Relaxed structures: amorphous Zn69In20Ga6Si5 oxide

A learned potential made each cell by melting and quenching, and DFT then relaxed it at 0 K.

A cell of the glass, with its volume free (Ga3In9O53Si2Zn31), relaxed in r2SCAN+rVV10:
98
Lattice="10.7554 0 0 0 10.7554 0 0 0 10.7554" pbc="T T T"
O 8.425 0.798 0.097
O 4.774 4.835 0.065
O 5.148 1.448 0.282
Zn 6.981 2.124 0.424
O 2.411 2.007 0.467
O 9.064 8.872 0.481
O 1.97 4.738 0.585
O 3.41 7.823 0.663
Zn 8.435 7.032 0.899
Zn 3.438 5.956 1.094
O 10.161 6.116 1.242
Zn 4.939 8.841 1.408
O 10.174 2.783 1.545
Zn 6.117 4.752 1.499
Zn 1.973 9.194 1.484
Zn 9.353 10.578 1.512
Zn 1.254 3.148 1.667
O 6.854 6.504 1.842
In 3.722 1.365 1.986
O 7.153 3.218 1.993
O 3.546 10.081 2.28
O 0.318 10.183 2.256
O 4.367 5.279 2.739
Zn 8.985 3.475 2.909
O 8.068 10.709 2.934
Zn 10.629 6.205 3.064
Zn 6.95 1.555 3.195
O 2.298 2.483 3.232
O 5.847 8.768 3.166
O 1.453 8.166 3.262
O 5.086 1.332 3.53
O 9.643 8.034 3.482
Si 0.121 9.14 3.477
In 5.622 6.736 3.572
Zn 7.774 8.894 3.56
Zn 3.191 4.164 3.823
O 9.755 4.838 4.145
O 1.656 5.425 4.065
O 8.42 2.23 4.312
In 4.412 9.917 4.307
Ga 2.199 7.105 4.628
Zn 8.947 0.367 4.749
Zn 1.724 1.345 4.785
O 10.683 10.049 4.826
O 6.808 5.73 4.899
O 3.971 7.638 4.902
Zn 0.465 4.199 5.322
O 2.659 10.538 5.281
O 8.057 9.291 5.45
Zn 5.048 1.863 5.49
O 4.002 3.532 5.477
Zn 8.647 5.558 5.557
O 5.437 0.044 5.878
O 0.612 2.266 6.028
O 1.04 7.594 5.983
Zn 8.297 2.655 6.179
In 5.635 4.785 6.248
In 9.843 8.557 6.25
O 6.402 2.878 6.57
Zn 1.968 9.449 6.672
O 8.66 0.84 6.779
O 9.307 4.082 6.941
Zn 4.466 7.659 6.927
O 8.915 6.848 6.953
O 1.404 4.759 7.051
In 7.008 10.216 7.073
Zn 3.101 3.93 7.19
Zn 10.499 0.774 7.298
O 4.081 5.761 7.355
Zn 1.628 6.611 7.649
O 6.06 8.361 7.605
O 0.261 9.672 7.662
Zn 0.311 3.387 7.857
O 2.872 8.206 7.864
O 6.663 5.558 7.979
Ga 7.531 7.413 8.155
Zn 6.11 2.531 8.451
O 8.438 9.15 8.478
O 4.244 3.257 8.603
In 8.519 4.867 8.728
O 6.131 0.599 8.753
O 0.383 1.668 8.958
Zn 5.047 5.288 9.026
O 0.763 6.92 9.386
In 10.344 8.67 9.546
O 3.59 10.598 9.531
O 7.66 3.129 9.586
O 10.368 4.243 9.596
O 8.338 6.68 9.707
Zn 2.898 8.647 9.693
Si 5.101 0.18 9.947
Zn 1.805 0.661 9.904
Zn 7.694 9.817 10.176
In 9.669 2.372 10.335
Zn 3.464 3.381 10.367
O 1.267 9.611 10.438
Ga 0.457 5.573 10.618
O 5.826 9.648 10.669

A cell of the glass, with its volume free (Ga3In9O53Si2Zn31), relaxed in r2SCAN+rVV10:
98
Lattice="10.5406 0 0 0 10.5406 0 0 0 10.5406" pbc="T T T"
O 9.617 1.121 0.061
Zn 1.311 6.099 0.138
O 2.2 7.884 0.115
O 6.427 1.232 0.392
O 2.467 4.547 0.422
O 4.91 6.686 0.429
O 8.802 3.949 0.579
Zn 8.991 5.923 0.727
Zn 10.111 2.731 1.122
Zn 0.518 8.487 1.116
In 3.754 8.017 1.536
O 3.988 10.132 1.558
O 0.174 6.662 1.714
O 6.346 3.758 1.896
O 8.302 9.718 1.871
O 3.763 2.51 2.042
O 1.158 2.602 2.125
O 7.762 6.234 2.143
Zn 9.704 0.405 2.154
In 2.466 0.879 2.196
Zn 5.586 1.931 2.176
Ga 2.763 4.038 2.265
In 5.723 5.779 2.342
O 0.832 9.999 2.331
O 3.673 5.69 2.595
Zn 8.121 4.014 2.666
O 5.617 8.006 2.837
In 7.706 8.138 2.947
O 9.066 2.015 2.963
Zn 0.282 5.942 3.486
O 2.929 8.227 3.521
O 5.948 0.732 3.646
Zn 0.236 3.04 3.783
O 9.494 4.636 3.832
O 1.783 4.485 3.867
In 4.675 9.534 3.941
Zn 1.157 8.934 3.972
Zn 7.689 1.342 4.15
Zn 2.906 6.443 4.256
O 3.224 0.51 4.369
O 4.643 3.411 4.59
O 6.063 5.673 4.57
O 7.254 3.273 4.853
O 0.563 7.254 4.889
O 7.994 7.979 4.983
Zn 4.79 1.538 5.072
Si 5.927 4.184 5.222
Zn 2.865 3.792 5.339
O 0.83 9.98 5.533
O 10.441 2.588 5.61
Zn 8.957 3.869 5.585
O 8.132 0.475 5.802
Zn 9.354 6.855 5.821
Zn 6.156 7.233 5.759
O 3.317 5.654 5.937
O 5.246 8.948 5.877
Zn 10.003 0.654 5.995
Zn 2.441 0.356 6.195
O 2.791 2.326 6.634
Zn 7.971 9.187 6.64
O 5.784 4.246 6.834
Zn 0.98 8.367 6.786
O 5.361 1.28 6.91
O 9.159 5.223 6.917
Zn 0.996 2.636 7.192
Zn 7.3 1.438 7.339
O 9.628 8.245 7.325
Si 3.063 5.989 7.503
O 7.023 7.075 7.502
Zn 5.395 9.948 7.543
Zn 4.542 2.916 7.699
O 1.536 6.576 7.672
Zn 7.318 5.049 7.823
O 10.394 1.142 7.869
O 2.118 9.706 7.852
Zn 0.144 5.236 8.123
O 4.078 7.073 8.152
O 7.384 10.208 8.295
O 7.814 2.943 8.432
O 3.236 4.605 8.362
O 0.761 3.507 8.944
Zn 3.118 8.56 9.041
Zn 9.528 2.464 9.082
Ga 9.275 7.841 9.071
In 0.822 0.102 9.335
In 5.983 7.402 9.281
O 4.855 9.444 9.35
O 6.332 5.096 9.542
O 4.377 2.677 9.651
O 10.062 6.247 9.663
Ga 2.482 3.039 9.804
Zn 4.373 5.052 9.963
O 10.195 9.13 10.053
O 7.776 8.034 10.15
O 2.249 1.225 10.332
Zn 4.532 0.63 10.37
In 6.852 3.245 10.357
In 7.864 10.233 10.381

A cell of the glass, with its volume free (Ga3In9O53Si2Zn31), relaxed in r2SCAN+rVV10:
98
Lattice="10.6696 0 0 0 10.6696 0 0 0 10.6696" pbc="T T T"
Zn 4.941 6.972 0.196
In 1.186 1.332 0.299
O 6.714 8.099 0.395
O 5.228 0.306 0.51
O 1.784 7.953 0.682
Ga 8.289 1.978 0.806
O 3.259 2.441 0.771
In 2.149 4.349 0.752
O 6.711 2.959 0.892
Zn 10.666 7.243 0.985
O 8.057 0.196 1.232
Zn 9.875 9.988 1.172
Zn 9.491 4.598 1.334
Zn 6.651 4.795 1.547
Zn 5.029 2.159 1.561
O 0.479 5.496 1.656
O 9.416 2.789 2.005
O 0.597 0.456 2.125
O 4.223 6.691 2.07
Zn 7.753 7.889 2.063
Ga 2.706 7.884 2.224
O 9.633 8.432 2.242
Zn 5.064 10.012 2.179
O 8.084 5.871 2.283
O 3.302 9.563 2.605
O 2.708 4.624 2.807
O 5.332 4.357 2.937
Zn 7.421 0.172 3.111
Si 4.096 5.409 3.144
O 6.471 9.029 3.124
O 5.72 1.228 3.237
Zn 10.153 1.742 3.433
Zn 1.109 5.593 3.513
In 1.942 0.02 3.732
O 1.786 7.435 3.753
Zn 9.855 9.044 4.067
O 8.971 0.229 4.187
In 8.473 5.611 4.357
In 6.042 2.99 4.532
O 1.057 1.796 4.582
O 3.997 6.022 4.631
O 8.033 3.59 4.69
O 8.671 7.709 4.847
Zn 6.603 7.911 4.759
O 10.554 5.201 4.928
Zn 5.307 0.056 5.094
Zn 3.063 7.681 5.145
O 0.694 9.668 5.137
O 3.455 0.125 5.191
O 6.629 6.053 5.254
O 4.225 3.098 5.564
Zn 2.756 1.949 5.845
O 6.555 1.384 5.852
Zn 8.151 0.003 6.012
O 6.508 9.407 6.01
Zn 3.584 4.769 6.102
Zn 0.243 0.862 6.218
Zn 8.628 3.193 6.501
Si 0.248 5.41 6.535
Zn 0.523 8.529 6.632
O 1.873 5.563 6.746
O 3.754 8.32 6.743
Zn 8.55 7.814 6.828
O 9.215 1.412 6.922
O 10.287 6.815 7.038
Zn 6.35 5.524 7.062
Zn 2.911 10.171 7.184
O 1.814 1.073 7.275
O 10.207 4.167 7.313
O 9.509 9.446 7.377
O 7.056 3.74 7.661
O 4.509 5.464 7.665
In 6.151 1.648 7.827
In 5.643 8.965 7.921
O 7.062 7.252 7.965
O 4.563 0.161 8.142
In 2.984 6.831 8.256
O 1.597 8.488 8.328
Zn 9.061 0.534 8.689
O 7.137 10.549 8.721
Zn 10.516 8.962 9.095
O 4.975 2.598 9.236
Zn 10.02 3.672 9.168
Zn 4.527 4.433 9.331
O 4.313 8.127 9.452
Zn 7.196 3.746 9.639
O 8.627 2.249 9.667
In 7.843 6.741 9.848
Ga 4.095 1.076 9.87
O 2.529 0.197 9.981
Zn 2.641 9.027 10.045
O 3.128 5.559 10.056
O 10.367 10.668 10.087
O 8.803 4.906 10.181
O 9.561 7.783 10.2
O 0.739 3.239 10.39
O 6.076 5.413 10.389
Zn 6.84 10.01 10.562

A cell of the glass, with its volume free (Ga2In10O57Si3Zn33), relaxed in r2SCAN+rVV10:
105
Lattice="10.9958 0 0 0 10.9958 0 0 0 10.9958" pbc="T T T"
O 7.962 1.581 0.038
O 3.993 8.932 0.041
Zn 3.292 4.353 0.105
O 7.161 7.393 0.095
Zn 2.66 7.458 0.183
O 1.348 3.585 0.304
In 10.539 6.607 0.332
Zn 6.185 2.182 0.501
Zn 9.344 2.972 0.55
O 4.048 6.092 0.575
Zn 5.33 7.568 0.585
O 6.688 4.029 0.832
Zn 8.74 10.863 0.758
Zn 3.917 10.663 0.875
Si 1.017 10.513 1.146
O 1.308 6.79 1.428
O 2.203 0.652 1.549
O 10.541 0.039 1.593
O 9.471 7.557 1.739
O 3.514 3.709 1.938
Zn 7.682 8.204 1.884
Zn 1.866 2.662 1.957
O 1.644 9.298 2.077
O 9.104 2.676 2.421
O 7.817 10.145 2.39
Ga 7.448 3.559 2.494
Zn 4.007 5.649 2.504
O 5.964 7.47 2.532
O 6.23 2.122 2.657
Si 1.63 7.798 2.718
O 4.675 10.382 2.684
Zn 6.369 0.247 2.978
Zn 10.247 1.208 3.194
O 3.124 7.351 3.209
O 8.07 5.045 3.299
O 0.586 2.685 3.38
Zn 4.643 2.997 3.391
Zn 9.834 6.721 3.384
Zn 3.039 0.159 3.49
Zn 4.66 8.624 3.466
O 0.538 7.754 3.873
Zn 9.911 3.817 3.968
O 5.021 4.948 4.023
In 6.697 6.33 4.245
Zn 8.664 9.775 4.163
O 3.478 1.82 4.322
O 8.406 7.782 4.382
O 10.296 10.851 4.581
O 10.47 5.483 4.713
Zn 1.823 2.648 4.796
O 2.402 9.919 4.811
Zn 0.569 9.397 4.952
O 5.371 7.925 5.211
O 9.292 2.591 5.327
O 7.717 10.494 5.688
Zn 4.527 4.302 5.833
Zn 1.033 5.616 5.785
O 2.48 4.184 5.909
Zn 3.81 7.227 5.922
O 4.945 10.878 5.934
O 5.969 2.998 6.007
Zn 10.357 1.258 6.129
O 7.593 5.521 6.07
Zn 7.867 3.476 6.23
In 9.225 6.924 6.161
O 1.31 1.526 6.396
In 2.898 0.028 6.479
O 10.589 8.651 6.495
O 2.178 6.897 6.639
In 6.23 9.343 6.576
Ga 5.601 1.402 6.792
Zn 9.141 9.923 6.895
O 4.743 5.793 7.148
O 10.667 6.003 7.381
O 7.962 8.284 7.383
O 3.883 1.648 7.613
In 2.209 3.02 7.623
Zn 6.531 5.832 7.663
O 10.08 0.302 7.922
In 0.808 7.84 8.021
O 2.072 9.785 8.008
O 8.475 3.197 8.107
O 6.683 0.839 8.172
Zn 3.327 5.786 8.441
O 5.345 9.121 8.489
In 9.65 4.753 8.671
O 0.59 3.784 8.766
In 8.566 1.327 9.009
O 7.827 5.93 8.993
Zn 0.731 10.946 8.992
Zn 3.525 8.997 9.068
O 3.51 3.947 9.21
O 2.411 7.217 9.299
In 8.226 8.105 9.436
O 1.875 1.638 9.458
Zn 3.9 1.902 9.536
O 10.308 7.679 9.596
Zn 6.13 10.563 9.557
Si 0.797 2.753 10.033
O 8.021 10.104 10.062
O 10.424 1.952 10.294
O 1.077 10.018 10.629
O 4.973 0.879 10.72
O 9.526 4.839 10.85
Zn 7.472 5.442 10.874

A cell of the glass, with its volume free (Ga3In9O54Si2Zn32), relaxed in r2SCAN+rVV10:
100
Lattice="10.7986 0 0 0 10.7986 0 0 0 10.7986" pbc="T T T"
O 0.973 6.307 0.102
Zn 6.637 2.876 0.259
O 8.687 3.051 0.392
Zn 8.644 5.104 0.528
O 7.132 8.865 0.548
O 3.834 8.518 0.558
O 3.886 5.521 0.747
In 7.702 10.752 1.151
O 7.047 5.92 1.297
Zn 0.588 3.054 1.522
Ga 0.164 9.446 1.467
Zn 2.94 0.358 1.66
Ga 3.637 7.112 1.729
O 5.556 3.318 1.864
O 9.903 4.986 2.023
Zn 0.689 6.187 1.979
Zn 6.756 7.794 2.046
Zn 3.613 3.769 2.085
O 1.757 4.283 2.275
O 9.466 10.234 2.291
O 1.619 10.054 2.438
O 10.641 7.952 2.623
O 3.445 1.792 2.786
O 10.098 2.491 2.925
O 5.119 7.13 2.863
O 6.774 0.432 2.98
In 6.132 4.993 2.951
O 2.299 6.978 3.012
Zn 5.437 1.764 3.159
Si 9.574 4.011 3.283
O 8.015 4.107 3.675
Ga 9.3 8.699 3.684
O 3.989 4.878 3.833
O 7.441 8.348 3.796
Zn 1.567 8.594 3.77
Zn 9.862 0.83 3.941
Zn 1.993 4.998 4.161
Zn 2.635 1.504 4.546
O 10.542 4.512 4.533
Zn 7.182 10.337 4.585
Zn 4.44 6.645 4.666
O 5.642 2.644 4.917
O 6.213 5.51 5.017
O 9.202 10.082 4.95
O 0.785 1.001 5.069
O 9.518 7.419 5.151
O 3.95 0.38 5.383
O 2.325 3.27 5.548
Zn 4.284 3.879 5.482
In 7.47 6.991 5.487
O 1.735 9.055 5.642
O 9.018 2.2 5.654
In 7.377 3.658 5.692
Zn 3.686 9.435 5.779
In 0.22 2.845 5.851
O 1.788 6.013 5.896
In 10.444 5.915 6.228
O 4.706 7.876 6.16
O 6.694 10.673 6.437
Zn 5.234 1.329 6.494
Zn 0.82 10.578 6.56
Zn 9.38 8.808 6.731
O 8.37 5.261 6.836
Zn 1.761 7.651 6.991
O 4.318 4.855 7.185
In 8.267 1.103 7.299
Zn 2.301 4.542 7.288
O 7.596 8.039 7.281
O 6.738 2.54 7.372
O 0.23 4.235 7.41
Zn 5.994 9.13 7.424
O 9.78 10.488 7.575
O 10.664 7.545 7.695
Zn 4.396 6.689 7.86
O 4.227 1.788 8.233
O 1.551 0.005 8.396
Zn 5.209 3.513 8.37
Zn 9.289 4.282 8.41
Zn 7.584 6.495 8.571
O 2.737 7.448 8.608
O 9.356 2.378 8.698
O 4.795 9.629 8.835
O 2.567 3.848 9.127
In 2.284 1.827 9.224
O 5.806 6.933 9.196
Zn 10.546 10.344 9.31
Zn 10.755 7.061 9.547
Zn 5.004 0.627 9.599
O 9.089 5.84 9.588
O 6.371 4.187 9.702
In 2.7 9.263 9.705
Si 9.602 2.066 10.286
Zn 2.376 5.263 10.315
Zn 5.566 8.565 10.324
O 9.28 0.484 10.508
O 0.543 9.065 10.497
O 3.152 0.453 10.587
O 0.427 2.262 10.605
O 6.414 1.022 10.739
Zn 5.62 5.621 10.676

A cell of the glass, with its volume free (Ga3In9O53Si2Zn31), relaxed in r2SCAN+rVV10:
98
Lattice="10.7514 0 0 0 10.7514 0 0 0 10.7514" pbc="T T T"
Zn 3.568 2.091 0.046
O 5.849 8.239 0.095
O 4.537 0.224 0.211
Zn 7.881 2.019 0.599
O 0.885 8.826 0.715
O 2.039 1.22 0.753
In 7.664 5.355 0.804
O 8.667 7.207 0.808
O 0.517 4.838 1.009
O 4.151 3.751 1.062
In 2.743 10.09 1.122
In 9.629 9.004 1.431
Zn 0.33 1.508 1.517
O 7.134 0.522 1.645
O 8.094 3.532 1.616
O 3.334 7.073 1.757
Zn 6.734 7.897 1.841
Zn 4.444 5.52 2.005
O 6.342 6.02 2.306
Zn 1.531 7.411 2.274
O 10.244 0.045 2.464
Si 0.393 4.585 2.63
Zn 4.336 2.95 2.739
Zn 5.574 0.175 2.843
O 0.553 2.972 2.896
O 8.132 8.85 3.044
O 5.518 8.964 3.029
O 2.454 9.416 3.035
O 10.71 7.982 3.123
Zn 8.421 0.352 3.191
O 9.703 5.106 3.3
Zn 8.492 3.422 3.462
Zn 3.869 8.154 3.469
O 1.466 5.41 3.579
O 4.557 1.493 3.765
O 4.504 4.633 3.754
Zn 9.069 7.226 3.834
Zn 0.665 9.734 3.766
Zn 6.336 5.384 4.304
O 6.894 0.198 4.443
O 9.144 1.796 4.481
Ga 6.781 8.968 4.539
O 7.111 3.647 4.763
Zn 6.095 1.997 4.95
In 0.419 2.174 4.908
O 7.328 7.032 4.888
In 3.028 4.978 5.131
Zn 10.671 5.559 5.14
O 3.738 7.078 5.071
O 0.466 0.058 5.351
O 2.101 2.985 5.841
O 5.122 9.168 5.779
Zn 9.204 0.099 5.858
O 10.198 7.236 5.883
O 10.288 3.881 5.98
O 7.972 9.409 6.143
Zn 8.53 2.997 6.302
Si 4.039 8.089 6.338
Zn 8.404 7.553 6.558
O 4.338 4.387 6.718
O 5.622 1.437 6.797
O 1.84 5.67 6.795
O 2.558 8.686 6.826
Zn 6.362 10.397 6.792
Zn 1.492 10.413 6.935
In 3.77 2.446 7.096
Zn 0.991 7.398 7.056
O 9.384 1.388 7.265
Zn 0.912 3.972 7.337
O 7.363 3.653 7.601
O 4.681 7.304 7.624
O 2.813 0.753 7.783
Zn 3.619 5.687 7.903
O 7.959 7.099 8.336
Zn 6.378 2.315 8.445
Zn 7.605 5.187 8.497
O 0.347 9.998 8.495
O 5.954 9.718 8.591
Zn 6.179 7.653 8.925
In 4.055 10.414 8.923
In 9.471 0.537 9.122
O 0.499 7.117 9.094
O 4.495 2.693 9.172
O 1.027 3.905 9.205
Ga 1.086 8.802 9.643
O 7.41 1.263 9.655
Zn 9.345 7.072 9.726
O 3.377 5.869 9.814
O 9.069 4.972 9.914
O 2.946 8.953 9.916
Zn 4.772 4.417 10.041
Zn 1.507 5.623 10.023
O 6.273 5.552 9.953
Ga 10.345 3.751 10.345
O 8.804 9.707 10.35
In 6.685 10.212 10.587
O 9.935 1.994 10.709
Zn 4.065 7.471 10.697
